Relaxed structures from a DFT study of these cases:
- an inhibitor layer of trimethylamine (bound by NMe3 → NMe3*) on amorphous HfO2 with 6.7 OH per nm²
- a full inhibitor layer of trimethylamine (bound by NMe3 → NMe3*) on amorphous HfO2 with 6.7 OH per nm²

They can include metastable forms and reference structures, such as a clean host or a free molecule. Learned potentials proposed many of the starting structures, and made any amorphous part.

A slab (C3H23Hf28NO63), relaxed in r2SCAN+rVV10 with the first 49 atoms held:
118
Lattice="11.0452 0 0 -0.3012 10.8186 0 0 0 30" pbc="T T F"
H 3.936 6.808 6
O 4.147 7.473 6.655
H 0.503 1.544 7.021
H 2.618 3.776 7.005
O 1.034 0.885 7.479
O 1.971 3.436 7.627
H 6.892 8.544 7.691
O 1.544 9.102 7.87
O 9.528 8.735 8.066
Hf 3.057 7.979 8.209
H 4.377 10.627 8.22
O 2.018 6.307 8.3
O 4.565 9.685 8.312
O 6.901 8.257 8.61
Hf -0.088 9.996 8.559
O 10.165 4.413 8.75
Hf 2.333 1.742 8.914
O 4.261 1.958 8.916
Hf 1.026 4.792 8.981
H 6.879 6.044 8.958
O 9.872 0.572 9.287
O 6.962 5.309 9.578
O 7.571 2.533 9.751
Hf 8.725 8.243 9.782
O 1.72 0.124 9.932
Hf 5.617 9.168 10.042
O 1.548 3.061 10.13
Hf 8.717 4.309 10.109
O 3.958 7.954 10.117
Hf 5.618 2.347 10.356
O 9.403 6.454 10.389
O 10.53 9.066 10.431
O 5.564 0.263 10.567
Hf 8.797 1.012 10.78
O 7.66 9.826 10.836
O 0.983 5.385 10.872
O 5.046 4.194 10.951
O 6.887 7.56 10.973
O 9.74 2.813 11.216
Hf 6.206 5.764 11.69
O 1.466 8.172 11.661
Hf 0.733 10.249 11.7
Hf -0.152 6.857 11.828
Hf 0.517 3.438 11.92
O 7.726 4.499 11.956
O 4.279 2.079 12.061
O 6.846 1.814 12.203
Hf 3.387 7.977 12.179
O 5.192 9.052 12.168
O 9.963 0.162 12.246
O 0.988 1.478 12.335
O 4.178 6.113 12.334
O 2.795 10.161 12.54
Hf 5.183 0.3 12.638
O 10.288 5.041 12.584
Hf 4.03 3.995 12.769
O 9.391 8.091 12.79
Hf 7.366 8.721 12.77
O 2.088 3.889 13.155
O 6.729 6.891 13.479
Hf 7.476 3.115 13.621
O 5.775 4.24 13.616
O 6.679 10.469 13.558
O 0.449 9.892 13.714
O 0.382 6.869 13.915
Hf 10.773 1.057 13.962
O -0.083 3.154 14.195
O 3.007 8.11 14.249
O 8.851 1.714 14.266
O 4.378 0.202 14.5
Hf 10.212 5.149 14.566
Hf 10.143 8.574 14.731
Hf 2.234 10.077 14.736
O 8.277 4.678 14.819
H 5.8 4.838 14.949
O 7.937 8.753 14.869
O 3.187 5.221 15.022
O 1.547 1.227 15.067
Hf 1.846 3.318 15.14
O 6.566 1.892 15.163
Hf 7.94 0.153 15.261
O 3.886 2.877 15.26
O 9.654 10.489 15.338
Hf 7.405 6.688 15.382
Hf 1.908 6.807 15.378
O 9.446 6.822 15.62
O 0.725 5.041 15.809
O 5.877 5.277 15.87
O 0.97 8.616 15.863
Hf 4.892 1.318 16.066
O 6.061 10.576 16.616
H 9.777 2.79 16.685
O 3.076 10.661 16.69
Hf 4.147 4.672 16.791
H 5.933 9.628 16.812
H 10.815 1.346 16.857
O 6.596 7.635 16.96
O 2.298 3.589 17.234
O 2.918 6.447 17.187
C 10.018 1.932 17.315
H 2.462 10.7 17.427
N 8.814 1.103 17.473
H 6.009 7.117 17.532
H 7.512 2.747 17.575
O 4.9 2.777 17.627
H 1.622 4.195 17.56
H 9.655 10.187 17.79
H 3.125 6.909 18.002
C 7.82 1.905 18.194
H 10.367 2.294 18.291
C 8.849 10.733 18.278
H 6.957 1.281 18.416
H 7.973 10.088 18.362
O 4.88 5.505 18.498
H 5.032 2.763 18.576
H 5.66 5.16 18.937
H 8.241 2.278 19.139
H 9.475 0.21 19.285
